Relaxed structures from a DFT study of a Si dangling bond (backed by three Si, a model of the Pb1 centre) near the interface of SiO2 on Si(001) (model 2)

They can include metastable forms and reference structures, such as a clean host or a free molecule. Learned potentials proposed many of the starting structures, and made any amorphous part.

A reaction's end (H7O84Si167, charge +1), relaxed in r2SCAN:
258
Lattice="12.1738 0 0 0 12.1738 0 0.0833 -0.0539 29.9199" pbc="T T T"
H 12.021 8.145 0.029
Si 9.024 6.889 0.243
Si 6.983 10.741 0.553
Si 4.099 5.245 0.661
O 7.849 7.93 0.665
Si 0.957 0.421 0.818
O 8.537 5.527 0.937
O 3.84 6.793 1.048
H 3.522 1.231 1.089
Si 10.059 2.995 1.089
Si 11.14 7.711 1.137
O 2.045 11.416 1.132
Si 4.906 1.762 1.209
Si 0.022 4.084 1.205
Si 10.937 11.634 1.284
O 2.974 9.094 1.875
Si 7.3 8.831 1.956
Si 6.126 0.06 2.227
Si 1.131 2.333 2.305
Si 8.712 4.549 2.253
Si 4.725 3.755 2.366
Si 3.526 7.644 2.407
Si 9.907 1.141 2.485
Si 12.053 6.024 2.486
Si 10.977 9.635 2.483
Si 2.506 10.557 2.45
Si 6.719 4.252 3.549
Si 5.569 7.988 3.509
Si 7.917 0.65 3.646
Si 9.012 9.179 3.635
Si 4.336 11.488 3.624
Si 2.954 2.998 3.686
Si 1.792 6.672 3.711
Si 10.252 5.442 3.828
Si 0.633 10.217 3.829
Si 11.64 1.803 3.877
Si 6.121 6.115 4.901
Si 3.667 1.156 4.984
Si 7.295 2.463 5.005
Si 4.928 9.705 5.021
Si 8.479 10.986 5.03
Si 2.381 4.83 5.057
Si 9.627 7.337 5.053
Si 0.038 12.098 5.134
Si 10.959 3.642 5.165
Si 1.21 8.423 5.173
Si 4.281 5.471 6.314
Si 1.884 0.554 6.425
Si 5.475 1.816 6.363
Si 9.101 3.022 6.436
Si 7.844 6.693 6.412
Si 11.491 7.878 6.439
Si 3.093 9.085 6.409
Si 6.692 10.349 6.414
Si 10.326 11.531 6.411
Si 0.607 4.26 6.49
Si 4.873 3.651 7.724
Si 6.086 0 7.75
Si 9.73 1.183 7.772
Si 1.241 2.389 7.778
Si 8.492 4.864 7.773
Si 12.133 6.079 7.822
Si 3.671 7.263 7.752
Si 7.271 8.521 7.777
Si 10.928 9.719 7.788
Si 2.474 10.911 7.781
Si 7.912 0.574 9.121
Si 11.577 1.769 9.126
Si 3.059 3.029 9.122
Si 6.679 4.241 9.133
Si 1.824 6.705 9.127
Si 5.456 7.908 9.14
Si 9.1 9.111 9.133
Si 0.613 10.323 9.121
Si 4.283 11.562 9.131
Si 10.311 5.452 9.161
Si 3.661 1.196 10.5
Si 7.282 2.381 10.474
Si 10.938 3.591 10.471
Si 2.434 4.866 10.464
Si 6.092 6.091 10.484
Si 9.72 7.308 10.497
Si 1.219 8.526 10.513
Si 4.863 9.748 10.5
Si 8.52 10.937 10.5
Si 12.189 12.125 10.518
Si 9.111 2.953 11.821
Si 0.595 4.242 11.796
Si 4.266 5.475 11.823
Si 1.853 0.557 11.882
Si 5.479 1.784 11.875
Si 7.905 6.722 11.858
Si 11.539 7.93 11.86
Si 3.037 9.178 11.874
Si 6.69 10.359 11.851
Si 10.357 11.495 11.878
Si 1.244 2.433 13.146
Si 8.496 4.818 13.099
Si 12.118 6.063 13.137
Si 3.682 7.328 13.148
Si 9.707 1.128 13.217
Si 4.898 3.65 13.182
Si 7.347 8.592 13.227
Si 10.975 9.713 13.33
Si 6.03 12.119 13.271
Si 2.426 10.937 13.357
Si 1.796 6.73 14.386
Si 11.594 1.787 14.456
Si 3.077 3.03 14.507
Si 6.736 4.261 14.534
Si 10.267 5.421 14.472
Si 5.513 7.951 14.517
Si 7.866 0.511 14.605
Si 9.133 9.157 14.712
Si 0.594 10.339 14.773
Si 4.263 11.495 14.757
Si 2.539 4.974 15.697
Si 10.968 3.593 15.782
Si 6.348 6.195 15.823
Si 7.396 2.439 15.857
Si 9.398 7.105 15.881
Si 12.146 0.137 16.023
Si 3.664 1.277 15.969
Si 1.153 8.341 15.98
Si 4.857 9.562 16.12
Si 8.487 10.978 16.164
O 7.863 6.646 16.443
Si 0.607 4.476 16.956
Si 4.218 6.024 17.038
Si 11.483 7.28 17.142
Si 5.563 1.984 17.203
Si 9.349 2.598 17.189
Si 10.1 0.27 17.256
Si 1.792 0.9 17.35
Si 3.208 8.217 17.292
Si 6.748 9.948 17.546
O 12.12 5.845 17.61
O 5.309 3.323 18.093
H 2.157 11.94 18.236
O 6.033 0.842 18.253
Si 1.454 2.989 18.515
O 11.333 8.077 18.544
O 9.136 3.369 18.649
Si 4.26 4.393 18.709
O 3.002 8.531 18.897
O 2.882 3.597 19.046
Si 6.025 11.601 19.018
O 9.893 10.163 19.187
O 8.831 7.841 19.439
Si 7.276 8.384 19.353
Si 10.483 11.653 19.415
O 6.252 7.11 19.491
Si 10.237 8.643 19.563
O 4.529 11.369 19.614
O 0.464 2.911 19.799
O 12.053 11.666 19.879
O 4.866 4.931 20.11
Si 8.899 3.211 20.247
O 7.059 11.695 20.269
O 7.882 1.987 20.511
Si 2.941 8.333 20.504
H 7.045 9.195 20.571
O 9.642 0.074 20.672
Si 5.376 6.363 20.652
O 2.329 0.04 20.798
O 1.443 7.909 20.946
Si 8.11 0.474 21.03
O 10.303 2.886 20.976
O 8.246 4.511 20.971
O 4.074 7.273 21.001
O 10.971 8.669 20.996
Si 3.652 11.277 20.962
Si 11.888 2.742 21.209
O 3.236 9.744 21.22
Si 0.756 12.103 21.18
Si 12.198 7.904 21.721
O 0.158 1.3 21.789
O 11.711 6.367 21.8
O 6.312 6.01 21.939
O 4.554 11.733 22.219
O 0.127 3.841 22.305
Si 7.35 4.808 22.299
O 0.69 10.976 22.317
H 7.921 0.357 22.48
O 6.599 3.436 22.757
Si 12.022 5.284 22.942
O 0.128 8.616 23.189
O 8.268 5.25 23.571
Si 0.065 10.193 23.558
O 1.177 5.793 23.693
Si 4.59 0.024 23.755
O 4.964 1.588 23.752
O 10.723 10.735 23.777
O 10.845 5.313 24.038
Si 6.12 2.648 24.086
O 3.13 11.926 24.411
Si 9.439 4.815 24.605
O 5.693 11.407 24.626
O 9.55 3.2 24.727
O 8.203 10.67 24.744
O 7.337 1.848 24.818
O 6.344 8.891 24.948
O 0.952 10.48 24.901
O 3.281 5.255 24.991
O 5.677 6.347 24.972
Si 9.721 11.127 24.974
O 5.504 3.738 25.101
O 9.687 0.56 25.196
Si 1.693 5.41 25.155
Si 6.728 10.411 25.33
Si 8.841 1.93 25.416
Si 4.78 5.108 25.496
Si 2.393 10.977 25.479
O 1.041 3.975 25.576
Si 6.082 7.616 25.883
O 3.328 9.71 25.859
O 9.212 5.483 26.073
O 1.306 6.616 26.181
O 10.28 10.221 26.215
O 2.931 2.419 26.634
O 0.48 1.569 26.798
Si 1.405 2.927 26.76
O 7.409 7.289 26.751
O 4.872 7.911 26.917
O 2.166 11.738 26.889
O 8.781 2.216 27.007
O 6.696 10.555 26.968
O 4.735 5.164 27.116
H 3.666 2.737 27.17
Si 8.29 6.041 27.275
Si 3.751 9.005 27.262
Si 11.231 9.914 27.444
O 12.044 8.517 27.463
Si 1.132 7.422 27.567
Si 0.943 0.264 27.661
O 7.315 4.837 27.765
O 12.014 11.248 27.84
O 2.441 8.312 27.913
O 5.461 2.929 28.078
O 1.108 3.729 28.116
Si 5.78 4.524 28.154
O 5.505 0.304 28.251
O 4.431 10.062 28.297
Si 5.84 10.882 28.333
O 9.303 0.137 28.491
Si 8.883 1.721 28.518
O 9.163 6.597 28.542
O 0.929 6.303 28.731
O 10.038 9.784 28.716
Si 5.869 1.678 29.036
O 1.281 0.757 29.166
O 7.469 1.789 29.289
Si 1.308 4.797 29.288
H 10.144 8.977 29.26
O 9.884 2.636 29.392
O 5.492 5.135 29.613
O 2.882 4.713 29.728
Si 9.34 11.199 29.686

A reaction's end (H7O84Si167, charge +1), relaxed in r2SCAN:
258
Lattice="12.1738 0 0 0 12.1738 0 0.0833 -0.0539 29.9199" pbc="T T T"
H 12.08 8.149 0.042
Si 9.06 6.937 0.222
O 7.844 7.933 0.65
Si 6.993 10.742 0.566
Si 4.108 5.233 0.68
Si 0.922 0.413 0.831
O 8.579 5.561 0.92
O 3.805 6.779 1.046
H 3.511 1.232 1.089
Si 10.052 2.999 1.101
Si 11.148 7.74 1.113
O 2.021 11.406 1.12
Si 4.896 1.758 1.211
Si 0.015 4.077 1.249
Si 10.897 11.64 1.276
Si 7.302 8.822 1.945
O 2.968 9.092 1.867
Si 6.122 0.058 2.225
Si 8.721 4.582 2.233
Si 1.131 2.321 2.324
Si 4.735 3.747 2.379
Si 3.518 7.642 2.41
Si 2.497 10.556 2.445
Si 9.906 1.147 2.498
Si 12.055 6.059 2.476
Si 10.983 9.647 2.475
Si 6.734 4.261 3.543
Si 5.569 7.984 3.499
Si 7.913 0.654 3.646
Si 9.017 9.177 3.624
Si 4.33 11.489 3.617
Si 2.956 2.999 3.695
Si 1.79 6.673 3.718
Si 10.261 5.45 3.822
Si 0.629 10.218 3.832
Si 11.635 1.803 3.892
Si 6.119 6.117 4.899
Si 3.668 1.154 4.987
Si 7.298 2.469 5.002
Si 9.629 7.34 5.049
Si 4.925 9.703 5.013
Si 8.479 10.983 5.023
Si 2.383 4.832 5.062
Si 0.039 12.096 5.141
Si 10.96 3.651 5.167
Si 1.21 8.427 5.177
Si 4.284 5.471 6.317
Si 1.884 0.555 6.429
Si 5.478 1.82 6.361
Si 9.102 3.026 6.436
Si 7.845 6.695 6.408
Si 11.489 7.881 6.44
Si 3.094 9.086 6.409
Si 6.69 10.349 6.407
Si 10.323 11.53 6.411
Si 0.607 4.264 6.494
Si 6.087 0.001 7.746
Si 4.873 3.651 7.725
Si 9.73 1.184 7.77
Si 1.24 2.392 7.78
Si 8.49 4.866 7.772
Si 12.133 6.083 7.825
Si 3.672 7.264 7.752
Si 7.269 8.522 7.773
Si 10.926 9.72 7.789
Si 2.476 10.912 7.783
Si 7.912 0.575 9.119
Si 11.575 1.77 9.127
Si 3.059 3.031 9.124
Si 6.679 4.242 9.134
Si 1.825 6.708 9.128
Si 5.457 7.909 9.139
Si 9.098 9.111 9.132
Si 0.612 10.324 9.121
Si 4.285 11.564 9.13
Si 10.309 5.454 9.161
Si 3.661 1.197 10.5
Si 7.281 2.381 10.473
Si 10.936 3.592 10.471
Si 2.434 4.868 10.465
Si 6.091 6.092 10.484
Si 9.718 7.309 10.498
Si 1.218 8.528 10.514
Si 4.864 9.749 10.5
Si 8.519 10.938 10.499
Si 12.188 12.126 10.518
Si 9.11 2.953 11.822
Si 0.594 4.243 11.795
Si 4.266 5.476 11.825
Si 1.853 0.558 11.882
Si 5.478 1.785 11.875
Si 7.903 6.722 11.86
Si 11.537 7.931 11.86
Si 3.037 9.179 11.874
Si 6.69 10.36 11.852
Si 10.356 11.495 11.879
Si 1.243 2.434 13.145
Si 8.493 4.817 13.101
Si 12.116 6.063 13.137
Si 3.681 7.329 13.149
Si 9.705 1.128 13.218
Si 4.897 3.651 13.183
Si 7.345 8.592 13.228
Si 10.973 9.713 13.33
Si 6.028 12.12 13.272
Si 2.425 10.937 13.356
Si 1.795 6.731 14.386
Si 11.594 1.788 14.456
Si 3.076 3.031 14.506
Si 6.734 4.26 14.537
Si 10.265 5.421 14.472
Si 5.512 7.951 14.52
Si 7.864 0.512 14.607
Si 9.13 9.156 14.713
Si 0.593 10.338 14.772
Si 4.262 11.494 14.757
Si 2.537 4.974 15.698
Si 10.967 3.594 15.782
Si 6.347 6.194 15.825
Si 7.393 2.438 15.863
Si 9.396 7.104 15.881
Si 12.146 0.137 16.021
Si 3.663 1.277 15.967
Si 1.152 8.341 15.98
Si 4.853 9.563 16.123
Si 8.483 10.977 16.164
O 7.862 6.646 16.446
Si 0.604 4.478 16.957
Si 4.216 6.023 17.039
Si 11.481 7.28 17.138
Si 5.559 1.981 17.209
Si 9.349 2.598 17.19
Si 10.097 0.27 17.251
Si 1.791 0.9 17.346
Si 3.205 8.214 17.294
O 12.118 5.847 17.614
Si 6.743 9.949 17.551
O 5.303 3.321 18.099
H 2.157 11.942 18.236
O 6.018 0.841 18.266
Si 1.452 2.987 18.511
O 11.329 8.083 18.539
O 9.143 3.368 18.653
Si 4.255 4.392 18.712
O 2.998 8.524 18.902
Si 6.022 11.599 19.029
O 2.875 3.598 19.052
O 9.88 10.162 19.193
O 8.826 7.835 19.436
Si 7.272 8.382 19.354
Si 10.476 11.652 19.408
O 6.249 7.108 19.501
Si 10.23 8.641 19.557
O 4.533 11.361 19.641
O 0.458 2.898 19.794
O 12.048 11.66 19.87
O 4.861 4.927 20.116
Si 8.901 3.213 20.249
O 7.058 11.697 20.28
O 7.883 1.99 20.514
Si 2.935 8.324 20.506
H 7.048 9.192 20.575
O 9.644 0.08 20.669
Si 5.373 6.358 20.659
O 2.321 0.036 20.794
O 1.437 7.893 20.95
Si 8.114 0.477 21.033
O 10.303 2.897 20.989
O 8.242 4.511 20.973
O 4.07 7.268 21.011
O 10.963 8.662 20.992
Si 3.639 11.268 20.974
Si 11.888 2.735 21.206
O 3.22 9.736 21.226
Si 0.748 12.097 21.171
Si 12.188 7.895 21.715
O 0.15 1.291 21.788
O 11.698 6.358 21.8
O 6.307 6 21.948
O 0.147 3.834 22.299
Si 7.351 4.802 22.304
O 0.685 10.964 22.304
O 4.51 11.722 22.254
H 7.932 0.365 22.484
O 6.606 3.428 22.771
Si 12.019 5.272 22.934
O 0.112 8.607 23.186
Si 12.232 10.186 23.544
O 8.277 5.24 23.574
O 1.172 5.798 23.687
Si 4.572 0.028 23.782
O 4.961 1.587 23.762
O 10.723 10.746 23.766
O 10.855 5.284 24.041
Si 6.122 2.643 24.099
O 3.123 11.952 24.478
Si 9.444 4.791 24.607
O 5.673 11.403 24.645
O 9.549 3.175 24.724
O 8.19 10.684 24.702
O 7.331 1.841 24.842
O 6.358 8.894 24.924
O 0.954 10.463 24.882
O 3.301 5.309 24.98
O 5.712 6.34 24.967
Si 9.708 11.119 24.956
O 5.491 3.735 25.105
Si 1.714 5.403 25.129
O 9.683 0.543 25.23
Si 6.73 10.415 25.323
Si 8.837 1.92 25.441
Si 4.797 5.118 25.496
Si 2.372 10.964 25.495
O 1.09 3.972 25.572
Si 6.133 7.614 25.86
O 3.307 9.688 25.869
O 9.23 5.455 26.076
O 1.297 6.614 26.178
O 10.252 10.155 26.173
O 2.965 2.403 26.651
O 7.464 7.297 26.715
O 0.507 1.577 26.767
Si 1.444 2.923 26.76
O 4.928 7.914 26.904
O 2.088 11.649 26.94
O 8.786 2.226 27.025
O 6.714 10.547 26.959
O 4.725 5.18 27.114
H 3.71 2.718 27.177
Si 8.313 6.038 27.274
Si 3.823 9.011 27.251
Si 1.275 7.309 27.607
O 0.118 8.784 27.576
Si 10.982 10.055 27.567
Si 0.899 0.285 27.671
O 7.301 4.857 27.75
H 0.848 9.399 27.803
O 11.898 11.337 27.826
O 2.528 8.265 27.934
O 5.439 2.945 28.076
O 1.12 3.72 28.112
O 5.557 0.319 28.24
Si 5.773 4.538 28.157
O 4.458 10.084 28.28
Si 5.884 10.894 28.341
O 9.231 0.145 28.52
Si 8.872 1.732 28.545
O 9.193 6.59 28.525
O 0.97 6.259 28.763
O 9.945 9.807 28.762
Si 5.87 1.7 29.042
O 1.25 0.762 29.171
O 7.46 1.879 29.309
Si 1.325 4.722 29.339
O 9.903 2.631 29.401
O 5.49 5.15 29.615
O 2.902 4.665 29.739
Si 9.33 11.119 29.65

A reaction's end (H7O84Si167, charge +1), relaxed in r2SCAN:
258
Lattice="12.1738 0 0 0 12.1738 0 0.0833 -0.0539 29.9199" pbc="T T T"
H 11.983 8.386 0.144
Si 8.965 6.899 0.205
Si 7.02 10.748 0.526
O 7.786 7.911 0.649
Si 4.084 5.244 0.651
Si 0.942 0.416 0.814
O 8.527 5.526 0.916
H 3.521 1.218 1.101
Si 10.045 2.988 1.089
O 3.815 6.789 1.05
O 2.03 11.411 1.14
Si 4.903 1.752 1.204
Si 0.009 4.076 1.209
Si 10.907 11.661 1.23
Si 10.974 7.662 1.343
Si 7.28 8.843 1.933
O 2.955 9.089 1.878
Si 6.143 0.052 2.203
Si 8.697 4.553 2.234
Si 1.134 2.33 2.304
Si 4.718 3.75 2.353
Si 3.53 7.647 2.41
Si 9.914 1.137 2.491
Si 12.086 5.996 2.527
Si 11.003 9.712 2.492
Si 2.517 10.564 2.453
Si 6.712 4.253 3.54
Si 5.574 7.994 3.507
Si 7.918 0.652 3.635
Si 9.015 9.167 3.607
Si 4.355 11.491 3.611
Si 2.956 3 3.683
Si 1.815 6.678 3.74
Si 10.232 5.438 3.828
Si 11.642 1.806 3.877
Si 0.659 10.227 3.852
Si 6.12 6.117 4.896
Si 3.672 1.154 4.977
Si 7.296 2.464 4.997
Si 4.929 9.709 5.018
Si 8.488 10.984 5.014
Si 2.39 4.822 5.068
Si 9.629 7.341 5.052
Si 0.043 12.108 5.143
Si 10.963 3.641 5.167
Si 1.215 8.427 5.192
Si 4.289 5.471 6.32
Si 1.894 0.558 6.427
Si 5.478 1.818 6.358
Si 9.098 3.025 6.432
Si 7.843 6.695 6.409
Si 11.491 7.88 6.444
Si 3.102 9.089 6.417
Si 6.7 10.346 6.404
Si 10.328 11.53 6.408
Si 0.608 4.263 6.494
Si 6.093 0.001 7.742
Si 4.878 3.649 7.725
Si 9.731 1.185 7.767
Si 1.244 2.391 7.779
Si 8.494 4.866 7.771
Si 12.135 6.081 7.827
Si 3.676 7.264 7.756
Si 7.273 8.523 7.775
Si 10.93 9.722 7.79
Si 2.479 10.915 7.785
Si 7.915 0.576 9.118
Si 11.578 1.769 9.124
Si 3.062 3.032 9.123
Si 6.683 4.242 9.133
Si 1.828 6.708 9.129
Si 5.461 7.91 9.142
Si 9.102 9.112 9.133
Si 0.616 10.325 9.122
Si 4.291 11.563 9.129
Si 10.312 5.453 9.163
Si 3.666 1.197 10.499
Si 7.286 2.382 10.473
Si 10.939 3.591 10.471
Si 2.437 4.867 10.465
Si 6.096 6.092 10.485
Si 9.722 7.31 10.498
Si 1.221 8.529 10.514
Si 4.868 9.75 10.501
Si 8.522 10.939 10.499
Si 12.19 12.126 10.518
Si 9.114 2.953 11.822
Si 0.597 4.242 11.795
Si 4.269 5.477 11.824
Si 1.857 0.559 11.881
Si 5.481 1.786 11.875
Si 7.907 6.724 11.86
Si 11.541 7.932 11.861
Si 3.04 9.18 11.874
Si 6.693 10.362 11.852
Si 10.359 11.496 11.879
Si 1.247 2.434 13.145
Si 8.498 4.819 13.1
Si 12.12 6.063 13.137
Si 3.684 7.33 13.149
Si 9.709 1.129 13.218
Si 4.9 3.652 13.183
Si 7.349 8.594 13.228
Si 10.977 9.714 13.331
Si 6.032 12.122 13.272
Si 2.428 10.939 13.357
Si 1.798 6.732 14.386
Si 11.597 1.788 14.456
Si 3.079 3.032 14.507
Si 6.738 4.263 14.534
Si 10.269 5.421 14.473
Si 5.515 7.953 14.518
Si 7.868 0.513 14.607
Si 9.134 9.159 14.713
Si 0.596 10.34 14.773
Si 4.265 11.496 14.758
Si 2.541 4.976 15.697
Si 10.97 3.594 15.783
Si 6.349 6.196 15.824
Si 7.398 2.441 15.858
Si 9.4 7.106 15.881
Si 12.147 0.138 16.024
Si 3.665 1.278 15.969
Si 1.155 8.342 15.98
Si 4.858 9.564 16.121
Si 8.486 10.979 16.165
O 7.865 6.646 16.442
Si 0.609 4.476 16.956
Si 4.219 6.025 17.039
Si 11.484 7.281 17.14
Si 5.565 1.985 17.204
Si 9.351 2.599 17.192
Si 10.099 0.271 17.256
Si 3.21 8.218 17.294
Si 1.793 0.9 17.35
Si 6.748 9.95 17.549
O 12.122 5.846 17.607
O 5.311 3.325 18.091
H 2.16 11.939 18.235
O 6.036 0.843 18.251
Si 1.455 2.989 18.515
O 11.334 8.079 18.541
O 9.141 3.368 18.652
Si 4.261 4.393 18.709
O 3.003 8.531 18.899
O 2.883 3.596 19.044
Si 6.025 11.604 19.021
O 9.895 10.163 19.185
O 8.832 7.841 19.433
Si 7.278 8.384 19.356
Si 10.483 11.654 19.415
O 6.252 7.112 19.493
Si 10.238 8.643 19.561
O 4.529 11.376 19.615
O 0.464 2.909 19.797
O 12.055 11.675 19.868
O 4.867 4.931 20.11
Si 8.903 3.211 20.251
O 7.062 11.696 20.269
O 7.888 1.986 20.513
Si 2.942 8.335 20.507
H 7.051 9.196 20.574
O 9.645 0.074 20.672
Si 5.376 6.363 20.655
O 2.327 0.038 20.798
O 1.444 7.916 20.949
Si 8.113 0.473 21.035
O 10.309 2.892 20.981
O 8.245 4.51 20.972
O 4.073 7.272 21.002
O 10.969 8.665 20.994
Si 3.654 11.28 20.965
Si 11.893 2.743 21.211
O 3.245 9.745 21.22
Si 0.753 12.101 21.178
Si 12.198 7.907 21.725
O 0.16 1.3 21.789
O 11.72 6.367 21.799
O 6.312 6.007 21.94
O 4.555 11.74 22.219
O 0.143 3.845 22.3
Si 7.347 4.802 22.302
O 0.674 10.964 22.301
H 7.924 0.355 22.484
O 6.596 3.43 22.756
Si 12.024 5.284 22.942
O 0.12 8.616 23.192
O 8.263 5.237 23.577
Si 12.231 10.196 23.559
O 1.165 5.8 23.714
Si 4.596 0.024 23.759
O 4.966 1.589 23.758
O 10.722 10.746 23.784
O 10.838 5.3 24.026
Si 6.123 2.647 24.092
O 3.139 11.932 24.417
Si 9.439 4.795 24.602
O 5.705 11.406 24.617
O 9.556 3.181 24.726
O 7.339 1.849 24.826
O 8.213 10.661 24.76
O 6.344 8.889 24.935
O 0.965 10.484 24.881
O 3.265 5.241 25.008
O 5.652 6.354 24.958
Si 9.735 11.107 25.01
O 5.503 3.742 25.1
O 9.684 0.546 25.229
Si 1.676 5.384 25.168
Si 6.733 10.406 25.328
Si 8.843 1.919 25.431
Si 4.771 5.109 25.494
Si 2.389 10.987 25.48
O 1.03 3.938 25.554
Si 6.077 7.616 25.87
O 3.325 9.72 25.865
O 9.217 5.462 26.071
O 1.275 6.556 26.233
O 10.309 10.189 26.219
O 2.893 2.425 26.724
O 7.406 7.271 26.728
O 0.444 1.575 26.835
Si 1.364 2.93 26.782
O 4.879 7.92 26.915
O 2.148 11.757 26.881
O 8.773 2.233 27.017
O 6.678 10.543 26.965
O 4.737 5.173 27.114
H 3.631 2.784 27.228
Si 8.29 6.032 27.26
Si 3.753 9.01 27.26
O 12.037 8.519 27.521
Si 1.112 7.445 27.564
Si 11.134 9.896 27.558
Si 0.912 0.246 27.67
O 7.314 4.837 27.771
O 2.448 8.295 27.903
O 12.009 11.226 27.861
O 5.446 2.936 28.081
O 1.034 3.818 28.086
O 5.511 0.303 28.247
Si 5.778 4.527 28.152
O 4.422 10.063 28.306
Si 5.837 10.877 28.335
O 9.273 0.136 28.481
Si 8.873 1.71 28.523
O 9.166 6.587 28.527
O 0.895 6.377 28.815
O 10.029 9.774 28.768
Si 5.865 1.68 29.029
O 1.281 0.758 29.169
O 7.459 1.816 29.296
Si 1.284 4.821 29.3
O 9.883 2.623 29.399
O 5.48 5.142 29.61
Si 9.383 11.083 29.571
O 2.863 4.726 29.707
H 0.127 7.563 29.916
